Relaxed structures from a DFT study of Co on B's site in BAs (F-43m)

They can include metastable forms and reference structures, such as a clean host or a free molecule. Learned potentials proposed many of the starting structures, and made any amorphous part.

The perfect supercell (256 As and 256 B atoms), relaxed in HSE06:
512
Lattice="0 19.138 0 -19.138 0 0 0 0 19.138" pbc="T T T"
B -14.353 0 0
B -9.569 0 0
B -4.785 0 0
B 0 0 0
B -16.746 2.392 0
B -11.961 2.392 0
B -7.177 2.392 0
B -2.392 2.392 0
B -14.353 4.785 0
B -9.569 4.785 0
B -4.785 4.785 0
B 0 4.785 0
B -16.746 7.177 0
B -11.961 7.177 0
B -7.177 7.177 0
B -2.392 7.177 0
B -14.353 9.569 0
B -9.569 9.569 0
B -4.785 9.569 0
B 0 9.569 0
B -16.746 11.961 0
B -11.961 11.961 0
B -7.177 11.961 0
B -2.392 11.961 0
B -14.353 14.353 0
B -9.569 14.353 0
B -4.785 14.353 0
B 0 14.353 0
B -16.746 16.746 0
B -11.961 16.746 0
B -7.177 16.746 0
B -2.392 16.746 0
As -17.942 1.196 1.196
As -13.157 1.196 1.196
As -8.373 1.196 1.196
As -3.588 1.196 1.196
As -15.55 3.588 1.196
As -10.765 3.588 1.196
As -5.981 3.588 1.196
As -1.196 3.588 1.196
As -17.942 5.981 1.196
As -13.157 5.981 1.196
As -8.373 5.981 1.196
As -3.588 5.981 1.196
As -15.55 8.373 1.196
As -10.765 8.373 1.196
As -5.981 8.373 1.196
As -1.196 8.373 1.196
As -17.942 10.765 1.196
As -13.157 10.765 1.196
As -8.373 10.765 1.196
As -3.588 10.765 1.196
As -15.55 13.157 1.196
As -10.765 13.157 1.196
As -5.981 13.157 1.196
As -1.196 13.157 1.196
As -17.942 15.55 1.196
As -13.157 15.55 1.196
As -8.373 15.55 1.196
As -3.588 15.55 1.196
As -15.55 17.942 1.196
As -10.765 17.942 1.196
As -5.981 17.942 1.196
As -1.196 17.942 1.196
B -16.746 0 2.392
B -11.961 0 2.392
B -7.177 0 2.392
B -2.392 0 2.392
B -14.353 2.392 2.392
B -9.569 2.392 2.392
B -4.785 2.392 2.392
B 0 2.392 2.392
B -16.746 4.785 2.392
B -11.961 4.785 2.392
B -7.177 4.785 2.392
B -2.392 4.785 2.392
B -14.353 7.177 2.392
B -9.569 7.177 2.392
B -4.785 7.177 2.392
B 0 7.177 2.392
B -16.746 9.569 2.392
B -11.961 9.569 2.392
B -7.177 9.569 2.392
B -2.392 9.569 2.392
B -14.353 11.961 2.392
B -9.569 11.961 2.392
B -4.785 11.961 2.392
B 0 11.961 2.392
B -16.746 14.353 2.392
B -11.961 14.353 2.392
B -7.177 14.353 2.392
B -2.392 14.353 2.392
B -14.353 16.746 2.392
B -9.569 16.746 2.392
B -4.785 16.746 2.392
B 0 16.746 2.392
As -15.55 1.196 3.588
As -10.765 1.196 3.588
As -5.981 1.196 3.588
As -1.196 1.196 3.588
As -17.942 3.588 3.588
As -13.157 3.588 3.588
As -8.373 3.588 3.588
As -3.588 3.588 3.588
As -15.55 5.981 3.588
As -10.765 5.981 3.588
As -5.981 5.981 3.588
As -1.196 5.981 3.588
As -17.942 8.373 3.588
As -13.157 8.373 3.588
As -8.373 8.373 3.588
As -3.588 8.373 3.588
As -15.55 10.765 3.588
As -10.765 10.765 3.588
As -5.981 10.765 3.588
As -1.196 10.765 3.588
As -17.942 13.157 3.588
As -13.157 13.157 3.588
As -8.373 13.157 3.588
As -3.588 13.157 3.588
As -15.55 15.55 3.588
As -10.765 15.55 3.588
As -5.981 15.55 3.588
As -1.196 15.55 3.588
As -17.942 17.942 3.588
As -13.157 17.942 3.588
As -8.373 17.942 3.588
As -3.588 17.942 3.588
B -14.353 0 4.785
B -9.569 0 4.785
B -4.785 0 4.785
B 0 0 4.785
B -16.746 2.392 4.785
B -11.961 2.392 4.785
B -7.177 2.392 4.785
B -2.392 2.392 4.785
B -14.353 4.785 4.785
B -9.569 4.785 4.785
B -4.785 4.785 4.785
B 0 4.785 4.785
B -16.746 7.177 4.785
B -11.961 7.177 4.785
B -7.177 7.177 4.785
B -2.392 7.177 4.785
B -14.353 9.569 4.785
B -9.569 9.569 4.785
B -4.785 9.569 4.785
B 0 9.569 4.785
B -16.746 11.961 4.785
B -11.961 11.961 4.785
B -7.177 11.961 4.785
B -2.392 11.961 4.785
B -14.353 14.353 4.785
B -9.569 14.353 4.785
B -4.785 14.353 4.785
B 0 14.353 4.785
B -16.746 16.746 4.785
B -11.961 16.746 4.785
B -7.177 16.746 4.785
B -2.392 16.746 4.785
As -17.942 1.196 5.981
As -13.157 1.196 5.981
As -8.373 1.196 5.981
As -3.588 1.196 5.981
As -15.55 3.588 5.981
As -10.765 3.588 5.981
As -5.981 3.588 5.981
As -1.196 3.588 5.981
As -17.942 5.981 5.981
As -13.157 5.981 5.981
As -8.373 5.981 5.981
As -3.588 5.981 5.981
As -15.55 8.373 5.981
As -10.765 8.373 5.981
As -5.981 8.373 5.981
As -1.196 8.373 5.981
As -17.942 10.765 5.981
As -13.157 10.765 5.981
As -8.373 10.765 5.981
As -3.588 10.765 5.981
As -15.55 13.157 5.981
As -10.765 13.157 5.981
As -5.981 13.157 5.981
As -1.196 13.157 5.981
As -17.942 15.55 5.981
As -13.157 15.55 5.981
As -8.373 15.55 5.981
As -3.588 15.55 5.981
As -15.55 17.942 5.981
As -10.765 17.942 5.981
As -5.981 17.942 5.981
As -1.196 17.942 5.981
B -16.746 0 7.177
B -11.961 0 7.177
B -7.177 0 7.177
B -2.392 0 7.177
B -14.353 2.392 7.177
B -9.569 2.392 7.177
B -4.785 2.392 7.177
B 0 2.392 7.177
B -16.746 4.785 7.177
B -11.961 4.785 7.177
B -7.177 4.785 7.177
B -2.392 4.785 7.177
B -14.353 7.177 7.177
B -9.569 7.177 7.177
B -4.785 7.177 7.177
B 0 7.177 7.177
B -16.746 9.569 7.177
B -11.961 9.569 7.177
B -7.177 9.569 7.177
B -2.392 9.569 7.177
B -14.353 11.961 7.177
B -9.569 11.961 7.177
B -4.785 11.961 7.177
B 0 11.961 7.177
B -16.746 14.353 7.177
B -11.961 14.353 7.177
B -7.177 14.353 7.177
B -2.392 14.353 7.177
B -14.353 16.746 7.177
B -9.569 16.746 7.177
B -4.785 16.746 7.177
B 0 16.746 7.177
As -15.55 1.196 8.373
As -10.765 1.196 8.373
As -5.981 1.196 8.373
As -1.196 1.196 8.373
As -17.942 3.588 8.373
As -13.157 3.588 8.373
As -8.373 3.588 8.373
As -3.588 3.588 8.373
As -15.55 5.981 8.373
As -10.765 5.981 8.373
As -5.981 5.981 8.373
As -1.196 5.981 8.373
As -17.942 8.373 8.373
As -13.157 8.373 8.373
As -8.373 8.373 8.373
As -3.588 8.373 8.373
As -15.55 10.765 8.373
As -10.765 10.765 8.373
As -5.981 10.765 8.373
As -1.196 10.765 8.373
As -17.942 13.157 8.373
As -13.157 13.157 8.373
As -8.373 13.157 8.373
As -3.588 13.157 8.373
As -15.55 15.55 8.373
As -10.765 15.55 8.373
As -5.981 15.55 8.373
As -1.196 15.55 8.373
As -17.942 17.942 8.373
As -13.157 17.942 8.373
As -8.373 17.942 8.373
As -3.588 17.942 8.373
B -14.353 0 9.569
B -9.569 0 9.569
B -4.785 0 9.569
B 0 0 9.569
B -16.746 2.392 9.569
B -11.961 2.392 9.569
B -7.177 2.392 9.569
B -2.392 2.392 9.569
B -14.353 4.785 9.569
B -9.569 4.785 9.569
B -4.785 4.785 9.569
B 0 4.785 9.569
B -16.746 7.177 9.569
B -11.961 7.177 9.569
B -7.177 7.177 9.569
B -2.392 7.177 9.569
B -14.353 9.569 9.569
B -9.569 9.569 9.569
B -4.785 9.569 9.569
B 0 9.569 9.569
B -16.746 11.961 9.569
B -11.961 11.961 9.569
B -7.177 11.961 9.569
B -2.392 11.961 9.569
B -14.353 14.353 9.569
B -9.569 14.353 9.569
B -4.785 14.353 9.569
B 0 14.353 9.569
B -16.746 16.746 9.569
B -11.961 16.746 9.569
B -7.177 16.746 9.569
B -2.392 16.746 9.569
As -17.942 1.196 10.765
As -13.157 1.196 10.765
As -8.373 1.196 10.765
As -3.588 1.196 10.765
As -15.55 3.588 10.765
As -10.765 3.588 10.765
As -5.981 3.588 10.765
As -1.196 3.588 10.765
As -17.942 5.981 10.765
As -13.157 5.981 10.765
As -8.373 5.981 10.765
As -3.588 5.981 10.765
As -15.55 8.373 10.765
As -10.765 8.373 10.765
As -5.981 8.373 10.765
As -1.196 8.373 10.765
As -17.942 10.765 10.765
As -13.157 10.765 10.765
As -8.373 10.765 10.765
As -3.588 10.765 10.765
As -15.55 13.157 10.765
As -10.765 13.157 10.765
As -5.981 13.157 10.765
As -1.196 13.157 10.765
As -17.942 15.55 10.765
As -13.157 15.55 10.765
As -8.373 15.55 10.765
As -3.588 15.55 10.765
As -15.55 17.942 10.765
As -10.765 17.942 10.765
As -5.981 17.942 10.765
As -1.196 17.942 10.765
B -16.746 0 11.961
B -11.961 0 11.961
B -7.177 0 11.961
B -2.392 0 11.961
B -14.353 2.392 11.961
B -9.569 2.392 11.961
B -4.785 2.392 11.961
B 0 2.392 11.961
B -16.746 4.785 11.961
B -11.961 4.785 11.961
B -7.177 4.785 11.961
B -2.392 4.785 11.961
B -14.353 7.177 11.961
B -9.569 7.177 11.961
B -4.785 7.177 11.961
B 0 7.177 11.961
B -16.746 9.569 11.961
B -11.961 9.569 11.961
B -7.177 9.569 11.961
B -2.392 9.569 11.961
B -14.353 11.961 11.961
B -9.569 11.961 11.961
B -4.785 11.961 11.961
B 0 11.961 11.961
B -16.746 14.353 11.961
B -11.961 14.353 11.961
B -7.177 14.353 11.961
B -2.392 14.353 11.961
B -14.353 16.746 11.961
B -9.569 16.746 11.961
B -4.785 16.746 11.961
B 0 16.746 11.961
As -15.55 1.196 13.157
As -10.765 1.196 13.157
As -5.981 1.196 13.157
As -1.196 1.196 13.157
As -17.942 3.588 13.157
As -13.157 3.588 13.157
As -8.373 3.588 13.157
As -3.588 3.588 13.157
As -15.55 5.981 13.157
As -10.765 5.981 13.157
As -5.981 5.981 13.157
As -1.196 5.981 13.157
As -17.942 8.373 13.157
As -13.157 8.373 13.157
As -8.373 8.373 13.157
As -3.588 8.373 13.157
As -15.55 10.765 13.157
As -10.765 10.765 13.157
As -5.981 10.765 13.157
As -1.196 10.765 13.157
As -17.942 13.157 13.157
As -13.157 13.157 13.157
As -8.373 13.157 13.157
As -3.588 13.157 13.157
As -15.55 15.55 13.157
As -10.765 15.55 13.157
As -5.981 15.55 13.157
As -1.196 15.55 13.157
As -17.942 17.942 13.157
As -13.157 17.942 13.157
As -8.373 17.942 13.157
As -3.588 17.942 13.157
B -14.353 0 14.353
B -9.569 0 14.353
B -4.785 0 14.353
B 0 0 14.353
B -16.746 2.392 14.353
B -11.961 2.392 14.353
B -7.177 2.392 14.353
B -2.392 2.392 14.353
B -14.353 4.785 14.353
B -9.569 4.785 14.353
B -4.785 4.785 14.353
B 0 4.785 14.353
B -16.746 7.177 14.353
B -11.961 7.177 14.353
B -7.177 7.177 14.353
B -2.392 7.177 14.353
B -14.353 9.569 14.353
B -9.569 9.569 14.353
B -4.785 9.569 14.353
B 0 9.569 14.353
B -16.746 11.961 14.353
B -11.961 11.961 14.353
B -7.177 11.961 14.353
B -2.392 11.961 14.353
B -14.353 14.353 14.353
B -9.569 14.353 14.353
B -4.785 14.353 14.353
B 0 14.353 14.353
B -16.746 16.746 14.353
B -11.961 16.746 14.353
B -7.177 16.746 14.353
B -2.392 16.746 14.353
As -17.942 1.196 15.55
As -13.157 1.196 15.55
As -8.373 1.196 15.55
As -3.588 1.196 15.55
As -15.55 3.588 15.55
As -10.765 3.588 15.55
As -5.981 3.588 15.55
As -1.196 3.588 15.55
As -17.942 5.981 15.55
As -13.157 5.981 15.55
As -8.373 5.981 15.55
As -3.588 5.981 15.55
As -15.55 8.373 15.55
As -10.765 8.373 15.55
As -5.981 8.373 15.55
As -1.196 8.373 15.55
As -17.942 10.765 15.55
As -13.157 10.765 15.55
As -8.373 10.765 15.55
As -3.588 10.765 15.55
As -15.55 13.157 15.55
As -10.765 13.157 15.55
As -5.981 13.157 15.55
As -1.196 13.157 15.55
As -17.942 15.55 15.55
As -13.157 15.55 15.55
As -8.373 15.55 15.55
As -3.588 15.55 15.55
As -15.55 17.942 15.55
As -10.765 17.942 15.55
As -5.981 17.942 15.55
As -1.196 17.942 15.55
B -16.746 0 16.746
B -11.961 0 16.746
B -7.177 0 16.746
B -2.392 0 16.746
B -14.353 2.392 16.746
B -9.569 2.392 16.746
B -4.785 2.392 16.746
B 0 2.392 16.746
B -16.746 4.785 16.746
B -11.961 4.785 16.746
B -7.177 4.785 16.746
B -2.392 4.785 16.746
B -14.353 7.177 16.746
B -9.569 7.177 16.746
B -4.785 7.177 16.746
B 0 7.177 16.746
B -16.746 9.569 16.746
B -11.961 9.569 16.746
B -7.177 9.569 16.746
B -2.392 9.569 16.746
B -14.353 11.961 16.746
B -9.569 11.961 16.746
B -4.785 11.961 16.746
B 0 11.961 16.746
B -16.746 14.353 16.746
B -11.961 14.353 16.746
B -7.177 14.353 16.746
B -2.392 14.353 16.746
B -14.353 16.746 16.746
B -9.569 16.746 16.746
B -4.785 16.746 16.746
B 0 16.746 16.746
As -15.55 1.196 17.942
As -10.765 1.196 17.942
As -5.981 1.196 17.942
As -1.196 1.196 17.942
As -17.942 3.588 17.942
As -13.157 3.588 17.942
As -8.373 3.588 17.942
As -3.588 3.588 17.942
As -15.55 5.981 17.942
As -10.765 5.981 17.942
As -5.981 5.981 17.942
As -1.196 5.981 17.942
As -17.942 8.373 17.942
As -13.157 8.373 17.942
As -8.373 8.373 17.942
As -3.588 8.373 17.942
As -15.55 10.765 17.942
As -10.765 10.765 17.942
As -5.981 10.765 17.942
As -1.196 10.765 17.942
As -17.942 13.157 17.942
As -13.157 13.157 17.942
As -8.373 13.157 17.942
As -3.588 13.157 17.942
As -15.55 15.55 17.942
As -10.765 15.55 17.942
As -5.981 15.55 17.942
As -1.196 15.55 17.942
As -17.942 17.942 17.942
As -13.157 17.942 17.942
As -8.373 17.942 17.942
As -3.588 17.942 17.942
